Relaxed structures from a DFT study of MeOH adsorbed on bare bixbyite In2O3(111)

They can include metastable forms and reference structures, such as a clean host or a free molecule. Learned potentials proposed many of the starting structures, and made any amorphous part.

A slab (CH4In48O73), relaxed in r2SCAN+rVV10 with the first 40 atoms held:
126
Lattice="14.3236 0 0 -7.1618 12.4046 0 0 0 25" pbc="T T F"
O -0.072 6.263 5
O 1.769 9.211 5
O -1.705 9.331 5
O 3.417 6.011 5.369
O -3.668 6.436 5.37
O 0.243 12.359 5.369
O 10.505 0.03 5.508
O 8.788 2.981 5.468
O 1.933 3.287 5.507
O 5.347 3.3 5.468
O 7.343 6.12 5.468
O 9.039 9.083 5.508
In -0.003 8.268 5.784
In 6.966 1.944 5.857
In 9.152 5.06 5.857
In 5.36 5.396 5.857
In -1.804 5.543 5.966
In 3.259 8.071 5.965
In -1.462 11.191 5.966
In 10.611 2.016 6.104
In 3.6 2.203 6.105
In 1.517 5.307 6.093
In 7.268 8.181 6.105
In -3.327 8.433 6.094
In 1.802 11.065 6.093
In 0.326 2.225 6.333
In -5.4 11.005 6.333
In 5.066 11.575 6.333
O 1.904 0.682 6.372
O 12.775 1.308 6.37
O 6.798 10.41 6.373
O 5.116 0.781 6.595
O 11.085 4.04 6.595
O 5.277 7.579 6.595
O -0.346 4.232 6.854
O 3.665 9.989 6.854
O -3.326 10.585 6.854
O 1.596 7.308 7.069
O -1.633 7.364 7.07
O 0.03 10.133 7.069
O 7.22 2.195 7.958
O 5.449 5.048 7.956
O 8.804 5.145 7.957
O 10.518 1.81 8.234
O 3.472 2.387 8.232
O 7.488 8.201 8.235
O 1.929 4.867 8.37
O -3.915 8.296 8.365
O 1.978 11.64 8.373
O 0.308 1.989 8.466
O -5.598 11.142 8.467
O 5.287 11.675 8.472
In 2.046 0.828 8.822
In 5.35 1.29 8.753
In 12.583 1.356 8.83
In 10.53 3.983 8.754
In 5.601 7.125 8.753
In 6.861 10.216 8.85
In -0.004 4.135 8.974
In 7.156 4.129 8.97
In -3.586 10.335 8.974
In 3.581 10.335 8.976
In 1.735 6.909 9.118
In -2.051 7.445 9.119
In 0.302 10.452 9.121
In 8.718 1.14 9.195
In 3.79 4.282 9.191
In 8.97 6.97 9.179
O -0.313 6.28 9.479
O 1.876 8.994 9.484
O -1.573 9.536 9.489
O -1.934 3.395 9.581
O 5.186 9.031 9.587
O -3.252 12.381 9.574
O 6.83 0.065 9.715
O 10.855 5.875 9.703
O 3.8 6.458 9.712
O 5.511 3.112 9.987
O 8.865 3.215 9.99
O 7.088 6.059 9.98
O 1.626 0.909 10.871
O 12.726 0.954 10.88
O 7.157 10.526 10.906
O 0.338 4.038 11.094
O -3.851 10.104 11.089
O 3.496 10.68 11.098
O 3.232 4.229 11.347
O 9.189 7.458 11.311
O 9.044 0.684 11.356
In -0.336 6.044 11.613
O 1.54 6.96 11.581
O -1.918 7.583 11.566
In 2.088 9.099 11.619
In -1.787 9.665 11.63
O 0.351 10.258 11.588
In 7.052 0.08 11.844
In 10.715 6.067 11.835
In 3.705 6.253 11.841
In -3.835 12.257 11.833
In -1.524 2.961 11.853
In 5.366 9.598 11.857
In 11.064 0.19 11.984
In 1.796 2.73 11.98
In 8.655 9.435 12.011
In 8.96 2.868 12.091
In 5.167 3.207 12.088
In 7.349 6.312 12.077
In 0.003 0 12.16
O -1.943 4.981 12.44
O 3.812 8.236 12.445
O -1.889 11.595 12.443
O 6.975 2.143 12.481
O 8.972 4.964 12.492
O 5.526 5.283 12.485
O 3.661 1.841 12.581
O 10.903 2.251 12.583
O 6.907 8.294 12.587
O 0.065 2.009 12.947
O -5.445 11.397 12.977
O 5.397 11.455 12.953
O -4.591 9.226 14.063
H -4.81 10.198 14.098
H 9.257 7.466 14.989
C 9.085 8.532 15.14
H 8.01 8.723 15.137
H -4.801 8.832 16.093

A slab (CH4In48O73), relaxed in r2SCAN+rVV10 with the first 40 atoms held:
126
Lattice="14.3236 0 0 -7.1618 12.4046 0 0 0 25" pbc="T T F"
O -0.072 6.263 5
O 1.769 9.211 5
O -1.705 9.331 5
O 3.417 6.011 5.369
O -3.668 6.436 5.37
O 0.243 12.359 5.369
O 10.505 0.03 5.508
O 8.788 2.981 5.468
O 1.933 3.287 5.507
O 5.347 3.3 5.468
O 7.343 6.12 5.468
O 9.039 9.083 5.508
In -0.003 8.268 5.784
In 6.966 1.944 5.857
In 9.152 5.06 5.857
In 5.36 5.396 5.857
In -1.804 5.543 5.966
In 3.259 8.071 5.965
In -1.462 11.191 5.966
In 10.611 2.016 6.104
In 3.6 2.203 6.105
In 1.517 5.307 6.093
In 7.268 8.181 6.105
In -3.327 8.433 6.094
In 1.802 11.065 6.093
In 0.326 2.225 6.333
In -5.4 11.005 6.333
In 5.066 11.575 6.333
O 1.904 0.682 6.372
O 12.775 1.308 6.37
O 6.798 10.41 6.373
O 5.116 0.781 6.595
O 11.085 4.04 6.595
O 5.277 7.579 6.595
O -0.346 4.232 6.854
O 3.665 9.989 6.854
O -3.326 10.585 6.854
O 1.596 7.308 7.069
O -1.633 7.364 7.07
O 0.03 10.133 7.069
O 7.22 2.195 7.959
O 5.448 5.048 7.956
O 8.804 5.146 7.957
O 10.518 1.811 8.234
O 3.471 2.387 8.232
O 7.488 8.201 8.235
O 1.929 4.867 8.37
O -3.915 8.296 8.365
O 1.977 11.64 8.373
O 0.308 1.989 8.466
O -5.598 11.142 8.467
O 5.287 11.675 8.472
In 2.045 0.828 8.822
In 5.35 1.29 8.753
In 12.583 1.356 8.83
In 10.529 3.983 8.754
In 5.601 7.125 8.753
In 6.86 10.216 8.85
In -0.004 4.135 8.974
In 7.156 4.129 8.97
In -3.586 10.335 8.975
In 3.581 10.335 8.976
In 1.735 6.909 9.118
In -2.052 7.445 9.119
In 0.302 10.453 9.121
In 8.718 1.14 9.195
In 3.789 4.282 9.191
In 8.97 6.97 9.18
O -0.314 6.281 9.479
O 1.875 8.994 9.484
O -1.574 9.536 9.489
O -1.935 3.395 9.581
O 5.186 9.031 9.586
O -3.252 12.38 9.574
O 6.829 0.065 9.715
O 10.855 5.875 9.704
O 3.8 6.458 9.712
O 5.511 3.112 9.988
O 8.865 3.215 9.99
O 7.088 6.058 9.98
O 1.626 0.91 10.871
O 12.725 0.954 10.88
O 7.157 10.527 10.906
O 0.338 4.039 11.094
O -3.852 10.103 11.09
O 3.496 10.68 11.098
O 3.232 4.23 11.347
O 9.189 7.458 11.312
O 9.043 0.685 11.356
In -0.336 6.044 11.613
O 1.539 6.96 11.581
O -1.918 7.583 11.566
In 2.087 9.099 11.619
In -1.787 9.665 11.63
O 0.35 10.258 11.588
In 7.052 0.08 11.844
In 10.715 6.068 11.836
In 3.705 6.253 11.842
In -3.835 12.257 11.833
In -1.525 2.961 11.854
In 5.364 9.598 11.856
In 11.064 0.19 11.984
In 1.796 2.73 11.98
In 8.653 9.435 12.012
In 8.96 2.868 12.091
In 5.167 3.208 12.088
In 7.349 6.312 12.077
In 0.002 0.001 12.159
O -1.944 4.981 12.44
O 3.811 8.237 12.446
O -1.889 11.595 12.443
O 6.975 2.144 12.481
O 8.971 4.964 12.492
O 5.526 5.283 12.485
O 3.661 1.841 12.581
O 10.903 2.251 12.584
O 6.904 8.293 12.584
O 0.065 2.009 12.948
O -5.446 11.4 12.976
O 5.397 11.455 12.953
O -4.62 9.232 14.077
H -4.83 10.207 14.1
H 9.186 7.488 15.01
H 7.962 8.77 15.139
C 9.033 8.558 15.152
H -4.857 8.857 16.108

A slab (CH4In48O73), relaxed in r2SCAN+rVV10 with the first 40 atoms held:
126
Lattice="14.3236 0 0 -7.1618 12.4046 0 0 0 25" pbc="T T F"
O -0.072 6.263 5
O 1.769 9.211 5
O -1.705 9.331 5
O 3.417 6.011 5.369
O -3.668 6.436 5.37
O 0.243 12.359 5.369
O 10.505 0.03 5.508
O 8.788 2.981 5.468
O 1.933 3.287 5.507
O 5.347 3.3 5.468
O 7.343 6.12 5.468
O 9.039 9.083 5.508
In -0.003 8.268 5.784
In 6.966 1.944 5.857
In 9.152 5.06 5.857
In 5.36 5.396 5.857
In -1.804 5.543 5.966
In 3.259 8.071 5.965
In -1.462 11.191 5.966
In 10.611 2.016 6.104
In 3.6 2.203 6.105
In 1.517 5.307 6.093
In 7.268 8.181 6.105
In -3.327 8.433 6.094
In 1.802 11.065 6.093
In 0.326 2.225 6.333
In -5.4 11.005 6.333
In 5.066 11.575 6.333
O 1.904 0.682 6.372
O 12.775 1.308 6.37
O 6.798 10.41 6.373
O 5.116 0.781 6.595
O 11.085 4.04 6.595
O 5.277 7.579 6.595
O -0.346 4.232 6.854
O 3.665 9.989 6.854
O -3.326 10.585 6.854
O 1.596 7.308 7.069
O -1.633 7.364 7.07
O 0.03 10.133 7.069
O 7.218 2.2 7.957
O 5.452 5.052 7.959
O 8.798 5.149 7.952
O 10.518 1.81 8.232
O 3.471 2.385 8.234
O 7.488 8.204 8.234
O 1.935 4.864 8.365
O -3.911 8.298 8.371
O 1.974 11.64 8.372
O 0.309 1.985 8.466
O -5.593 11.136 8.47
O 5.279 11.679 8.469
In 10.527 3.981 8.748
In 2.045 0.823 8.822
In 5.348 1.294 8.751
In 12.582 1.359 8.832
In 5.601 7.126 8.754
In 6.851 10.219 8.827
In 0 4.131 8.97
In 7.158 4.135 8.972
In -3.569 10.333 8.98
In 3.574 10.334 8.976
In 1.737 6.909 9.116
In -2.045 7.443 9.127
In 0.297 10.455 9.123
In 8.717 1.144 9.187
In 3.791 4.283 9.191
In 8.972 6.975 9.182
O -0.304 6.267 9.465
O 1.869 8.996 9.488
O -1.568 9.54 9.504
O -1.935 3.397 9.579
O 5.181 9.032 9.581
O -3.252 12.381 9.576
O 6.83 0.071 9.708
O 10.837 5.869 9.693
O 3.8 6.459 9.712
O 5.511 3.116 9.989
O 8.865 3.217 9.986
O 7.1 6.071 9.985
O 1.627 0.908 10.874
O 12.726 0.957 10.882
O 7.13 10.545 10.878
O 0.341 4.029 11.092
O -3.825 10.099 11.105
O 3.488 10.683 11.099
O 9.047 0.694 11.347
O 9.204 7.487 11.341
O 3.235 4.234 11.35
O -1.925 7.537 11.486
In -0.335 6.033 11.603
O 1.537 6.961 11.58
In 2.078 9.102 11.623
O 0.343 10.268 11.599
In -1.771 9.634 11.67
In 7.059 0.103 11.831
In 10.724 6.051 11.817
In 3.704 6.258 11.841
In -3.838 12.26 11.825
In -1.521 2.956 11.857
In 5.354 9.606 11.854
In 11.062 0.194 11.982
In 1.798 2.732 11.983
In 8.627 9.482 11.961
In 8.964 2.877 12.087
In 5.167 3.215 12.09
In 7.357 6.328 12.083
In -7.159 12.403 12.165
O -1.937 4.97 12.449
O 3.809 8.242 12.442
O -1.882 11.66 12.448
O 6.982 2.164 12.481
O 8.977 4.973 12.479
O 5.532 5.296 12.479
O 3.656 1.846 12.586
O 10.902 2.252 12.585
O 6.922 8.32 12.58
O 5.393 11.459 12.95
O 0.07 2.001 12.952
O -5.446 11.34 12.952
H -2.034 10.54 13.924
O -2.051 9.557 13.969
H -3.454 8.1 14.288
H -4.094 9.778 14.369
C -3.255 9.121 14.62
H -3.11 9.114 15.701

A slab (CH4In48O73), relaxed in r2SCAN+rVV10 with the first 40 atoms held:
126
Lattice="14.3236 0 0 -7.1618 12.4046 0 0 0 25" pbc="T T F"
O -0.072 6.263 5
O 1.769 9.211 5
O -1.705 9.331 5
O 3.417 6.011 5.369
O -3.668 6.436 5.37
O 0.243 12.359 5.369
O 10.505 0.03 5.508
O 8.788 2.981 5.468
O 1.933 3.287 5.507
O 5.347 3.3 5.468
O 7.343 6.12 5.468
O 9.039 9.083 5.508
In -0.003 8.268 5.784
In 6.966 1.944 5.857
In 9.152 5.06 5.857
In 5.36 5.396 5.857
In -1.804 5.543 5.966
In 3.259 8.071 5.965
In -1.462 11.191 5.966
In 10.611 2.016 6.104
In 3.6 2.203 6.105
In 1.517 5.307 6.093
In 7.268 8.181 6.105
In -3.327 8.433 6.094
In 1.802 11.065 6.093
In 0.326 2.225 6.333
In -5.4 11.005 6.333
In 5.066 11.575 6.333
O 1.904 0.682 6.372
O 12.775 1.308 6.37
O 6.798 10.41 6.373
O 5.116 0.781 6.595
O 11.085 4.04 6.595
O 5.277 7.579 6.595
O -0.346 4.232 6.854
O 3.665 9.989 6.854
O -3.326 10.585 6.854
O 1.596 7.308 7.069
O -1.633 7.364 7.07
O 0.03 10.133 7.069
O 7.22 2.195 7.958
O 5.449 5.048 7.956
O 8.804 5.146 7.957
O 10.518 1.811 8.234
O 3.472 2.387 8.232
O 7.488 8.201 8.235
O 1.929 4.867 8.37
O -3.915 8.296 8.365
O 1.978 11.64 8.373
O 0.308 1.989 8.466
O -5.598 11.142 8.467
O 5.287 11.675 8.472
In 2.046 0.828 8.822
In 5.35 1.29 8.753
In 12.583 1.356 8.83
In 10.529 3.983 8.754
In 5.601 7.125 8.753
In 6.861 10.216 8.85
In -0.004 4.135 8.974
In 7.156 4.129 8.97
In -3.586 10.335 8.974
In 3.581 10.335 8.976
In 1.735 6.909 9.118
In -2.051 7.445 9.119
In 0.302 10.452 9.121
In 8.718 1.14 9.195
In 3.79 4.282 9.191
In 8.97 6.97 9.179
O -0.314 6.28 9.479
O 1.876 8.994 9.484
O -1.574 9.536 9.489
O -1.934 3.395 9.58
O 5.186 9.031 9.587
O -3.252 12.381 9.574
O 6.83 0.065 9.715
O 10.855 5.875 9.703
O 3.8 6.458 9.712
O 5.511 3.112 9.987
O 8.865 3.215 9.99
O 7.088 6.059 9.98
O 1.626 0.909 10.871
O 12.725 0.954 10.88
O 7.157 10.526 10.906
O 0.338 4.039 11.094
O -3.851 10.104 11.089
O 3.496 10.68 11.098
O 3.232 4.229 11.347
O 9.189 7.458 11.312
O 9.043 0.685 11.355
In -0.336 6.044 11.613
O 1.54 6.96 11.581
O -1.917 7.583 11.566
In 2.088 9.099 11.619
In -1.787 9.665 11.63
O 0.351 10.258 11.588
In 7.052 0.08 11.843
In 10.715 6.067 11.835
In 3.705 6.253 11.841
In -3.835 12.257 11.832
In -1.524 2.961 11.853
In 5.365 9.598 11.857
In 11.064 0.19 11.984
In 1.796 2.73 11.98
In 8.655 9.435 12.011
In 8.96 2.868 12.091
In 5.167 3.208 12.088
In 7.349 6.312 12.077
In 0.003 0.001 12.159
O -1.944 4.981 12.44
O 3.811 8.237 12.445
O -1.889 11.595 12.443
O 6.975 2.143 12.481
O 8.972 4.964 12.492
O 5.526 5.283 12.485
O 3.661 1.841 12.581
O 10.903 2.251 12.583
O 6.906 8.294 12.587
O 0.065 2.009 12.947
O -5.445 11.398 12.976
O 5.397 11.455 12.952
O -4.594 9.228 14.064
H -4.812 10.201 14.096
H 9.246 7.472 14.994
C 9.079 8.539 15.143
H 8.005 8.734 15.139
H -4.807 8.84 16.095
